Relaxed structures: Fm-3m TaN(100) on Pnma AlO2H(100)

4 cells of TaN(100) on 3 of AlO2H(100), with [001] along [001]; the film is strained by −0.7% and −3.1% in the plane and +1.2% along its normal. The learned potential PET-MAD placed the film on the substrate, for up to three pairs of terminations. DFT then relaxed up to 6 Å on each side of the interface, with the rest of the substrate held and the rest of the film rigid, and the same atoms of each slab alone.

The interface (24 Al, 24 H, 24 N, 48 O and 24 Ta atoms), relaxed in r2SCAN+rVV10:
144
Lattice="0 4.3595 0 -8.5021 0 0 0 0 46.08" pbc="T T F"
H -7.792 1.529 7.021
H -4.958 1.529 7.021
H -2.124 1.529 7.021
O -7.793 0.562 7.054
O -4.958 0.562 7.054
O -2.124 0.562 7.054
Al -6.376 4.172 8.06
Al -3.542 4.172 8.06
Al -0.708 4.172 8.06
O -7.793 3.039 8.469
O -4.959 3.039 8.469
O -2.125 3.039 8.469
O -6.376 0.897 9.501
O -3.542 0.897 9.501
O -0.708 0.897 9.501
Al -7.793 1.977 9.97
Al -4.959 1.977 9.97
Al -2.125 1.977 9.97
H -6.378 3.987 10.505
H -3.544 3.987 10.505
H -0.71 3.987 10.505
O -6.376 3.042 10.825
O -3.542 3.042 10.825
O -0.708 3.042 10.825
O -7.794 1.313 11.844
O -4.96 1.313 11.844
O -2.126 1.313 11.844
H -7.794 0.367 12.185
H -4.96 0.367 12.185
H -2.126 0.367 12.185
Al -6.377 2.384 12.68
Al -3.542 2.384 12.68
Al -0.709 2.384 12.68
O -7.794 3.457 13.194
O -4.96 3.457 13.194
O -2.126 3.457 13.194
O -6.377 1.278 14.171
O -3.542 1.278 14.171
O -0.709 1.278 14.171
Al -7.794 0.204 14.685
Al -4.96 0.204 14.685
Al -2.126 0.204 14.685
H -6.377 2.547 15.18
H -3.542 2.547 15.18
H -0.709 2.547 15.18
O -6.377 3.492 15.522
O -3.542 3.492 15.522
O -0.709 3.492 15.522
O -7.794 0.867 16.533
O -4.96 0.867 16.533
O -2.126 0.867 16.533
H -7.794 1.812 16.874
H -4.96 1.812 16.874
H -2.126 1.812 16.874
Al -6.377 4.155 17.369
Al -3.542 4.155 17.369
Al -0.709 4.155 17.369
O -7.794 3.082 17.883
O -4.96 3.082 17.883
O -2.126 3.082 17.883
O -6.377 0.902 18.86
O -3.542 0.902 18.86
O -0.709 0.902 18.86
Al -7.794 1.976 19.374
Al -4.96 1.976 19.374
Al -2.126 1.976 19.374
H -6.377 3.992 19.869
H -3.542 3.992 19.869
H -0.709 3.992 19.869
O -6.377 3.047 20.21
O -3.542 3.047 20.21
O -0.709 3.047 20.21
O -7.794 1.315 21.229
O -4.959 1.315 21.229
O -2.124 1.318 21.223
H -7.786 0.37 21.544
H -4.965 0.371 21.546
H -2.126 0.365 21.521
Al -6.375 2.368 22.098
Al -3.546 2.386 22.08
Al -0.703 2.387 22.075
O -2.124 3.466 22.52
O -7.78 3.45 22.577
O -4.97 3.448 22.585
O -6.376 1.271 23.572
O -3.542 1.317 23.573
O -0.705 1.324 23.58
Al -7.798 0.187 24.019
Al -4.951 0.191 24.023
Al -2.122 0.195 23.959
H -0.761 2.76 24.855
O -0.736 3.732 24.901
O -3.503 3.765 24.93
H -3.467 2.798 24.992
O -6.382 3.882 25.176
H -6.386 2.935 25.425
N -2.185 1.93 27.291
N -6.434 1.958 27.317
N -4.308 4.101 27.542
N -0.057 4.106 27.539
Ta -6.432 4.152 27.748
Ta -4.293 1.918 27.847
Ta -0.075 1.924 27.842
Ta -2.184 4.107 27.802
Ta -6.433 1.893 29.699
Ta -2.182 1.909 29.723
Ta -4.316 4.25 29.766
Ta -0.047 4.248 29.763
N -4.312 2.067 29.991
N -0.052 2.064 29.988
N -6.433 4.077 29.964
N -2.181 4.093 29.972
N -6.432 1.946 31.944
N -2.181 1.945 31.951
N -4.306 4.195 31.978
N -0.056 4.195 31.976
Ta -4.309 2.021 32.287
Ta -0.054 2.021 32.287
Ta -6.432 4.11 32.302
Ta -2.181 4.109 32.305
Ta -6.434 2.011 34.24
Ta -2.183 2.011 34.24
Ta -4.308 4.191 34.24
Ta -0.057 4.191 34.24
N -4.309 2.006 34.503
N -0.058 2.006 34.503
N -6.434 4.186 34.503
N -2.183 4.186 34.503
N -6.429 2.048 36.489
N -2.178 2.048 36.489
N -4.304 4.228 36.489
N -0.053 4.228 36.489
Ta -4.302 2.047 36.758
Ta -0.051 2.047 36.758
Ta -6.428 4.226 36.758
Ta -2.177 4.226 36.758
Ta -6.428 2.014 38.694
Ta -2.177 2.014 38.694
Ta -4.303 4.194 38.694
Ta -0.052 4.194 38.694
N -4.302 2.016 39.071
N -0.051 2.016 39.071
N -6.428 4.195 39.071
N -2.177 4.195 39.071

The slab of Pnma AlO2H(100) alone (24 Al, 24 H and 48 O atoms), relaxed in r2SCAN+rVV10:
96
Lattice="0 4.3595 0 -8.5021 0 0 0 0 32" pbc="T T F"
H -7.792 1.529 6.823
H -4.958 1.529 6.823
H -2.124 1.529 6.823
O -7.793 0.562 6.856
O -4.958 0.562 6.856
O -2.124 0.562 6.856
Al -6.376 4.172 7.862
Al -3.542 4.172 7.862
Al -0.708 4.172 7.862
O -7.793 3.039 8.271
O -4.959 3.039 8.271
O -2.125 3.039 8.271
O -6.376 0.897 9.303
O -3.542 0.897 9.303
O -0.708 0.897 9.303
Al -7.793 1.977 9.773
Al -4.959 1.977 9.773
Al -2.125 1.977 9.773
H -6.378 3.987 10.307
H -3.544 3.987 10.307
H -0.71 3.987 10.307
O -6.376 3.042 10.627
O -3.542 3.042 10.627
O -0.708 3.042 10.627
O -7.794 1.313 11.646
O -4.96 1.313 11.646
O -2.126 1.313 11.646
H -7.794 0.367 11.987
H -4.96 0.367 11.987
H -2.126 0.367 11.987
Al -6.377 2.384 12.482
Al -3.542 2.384 12.482
Al -0.709 2.384 12.482
O -7.794 3.457 12.996
O -4.96 3.457 12.996
O -2.126 3.457 12.996
O -6.377 1.278 13.973
O -3.542 1.278 13.973
O -0.709 1.278 13.973
Al -7.794 0.204 14.487
Al -4.96 0.204 14.487
Al -2.126 0.204 14.487
H -6.377 2.547 14.982
H -3.542 2.547 14.982
H -0.709 2.547 14.982
O -6.377 3.492 15.324
O -3.542 3.492 15.324
O -0.709 3.492 15.324
O -7.794 0.867 16.335
O -4.96 0.867 16.335
O -2.126 0.867 16.335
H -7.794 1.812 16.676
H -4.96 1.812 16.676
H -2.126 1.812 16.676
Al -6.377 4.155 17.171
Al -3.542 4.155 17.171
Al -0.709 4.155 17.171
O -7.794 3.082 17.685
O -4.96 3.082 17.685
O -2.126 3.082 17.685
O -6.377 0.902 18.662
O -3.542 0.902 18.662
O -0.709 0.902 18.662
Al -7.794 1.976 19.176
Al -4.96 1.976 19.176
Al -2.126 1.976 19.176
H -6.377 3.992 19.671
H -3.542 3.992 19.671
H -0.709 3.992 19.671
O -6.377 3.047 20.012
O -3.542 3.047 20.012
O -0.709 3.047 20.012
O -7.789 1.315 21.026
O -4.96 1.316 21.032
O -2.13 1.316 21.026
H -7.795 0.368 21.337
H -4.959 0.367 21.338
H -2.123 0.369 21.336
Al -6.378 2.379 21.885
Al -3.542 2.379 21.885
Al -0.709 2.378 21.887
O -7.793 3.451 22.365
O -4.96 3.455 22.357
O -2.126 3.452 22.365
O -6.374 1.313 23.388
O -3.546 1.313 23.388
O -0.709 1.292 23.352
Al -7.794 0.188 23.799
Al -4.96 0.178 23.8
Al -2.126 0.188 23.799
H -6.375 2.815 24.809
H -3.544 2.814 24.806
O -6.379 3.782 24.795
O -3.541 3.781 24.794
O -0.709 3.883 24.858
H -0.709 2.984 25.193

The strained slab of Fm-3m TaN(100) alone (24 N and 24 Ta atoms), relaxed in r2SCAN+rVV10:
48
Lattice="0 4.3595 0 -8.5021 0 0 0 0 25.6" pbc="T T F"
N -4.262 0.049 6.963
N -0.011 0.049 6.963
N -6.386 2.252 6.964
N -2.135 2.252 6.964
Ta -6.387 0.081 7.39
Ta -2.136 0.081 7.39
Ta -4.26 2.221 7.387
Ta -0.009 2.221 7.387
Ta -4.261 0.147 9.297
Ta -0.01 0.147 9.297
Ta -6.386 2.149 9.297
Ta -2.135 2.148 9.297
N -4.261 2.323 9.542
N -0.01 2.323 9.542
N -6.386 4.333 9.544
N -2.135 4.333 9.544
N -4.261 0.129 11.525
N -0.01 0.129 11.525
N -6.386 2.182 11.528
N -2.135 2.181 11.528
Ta -4.261 2.325 11.843
Ta -0.01 2.325 11.843
Ta -6.386 4.35 11.839
Ta -2.135 4.35 11.839
Ta -4.262 0.029 13.79
Ta -0.011 0.029 13.79
Ta -6.388 2.209 13.79
Ta -2.137 2.209 13.79
N -6.388 0.025 14.053
N -2.137 0.025 14.053
N -4.263 2.204 14.053
N -0.012 2.204 14.053
N -4.258 0.066 16.039
N -0.006 0.066 16.039
N -6.383 2.246 16.039
N -2.132 2.246 16.039
Ta -6.382 0.065 16.309
Ta -2.131 0.065 16.309
Ta -4.256 2.244 16.309
Ta -0.005 2.244 16.309
Ta -4.257 0.032 18.245
Ta -0.006 0.032 18.245
Ta -6.382 2.212 18.245
Ta -2.131 2.212 18.245
N -6.382 0.034 18.622
N -2.131 0.034 18.622
N -4.256 2.213 18.622
N -0.005 2.213 18.622
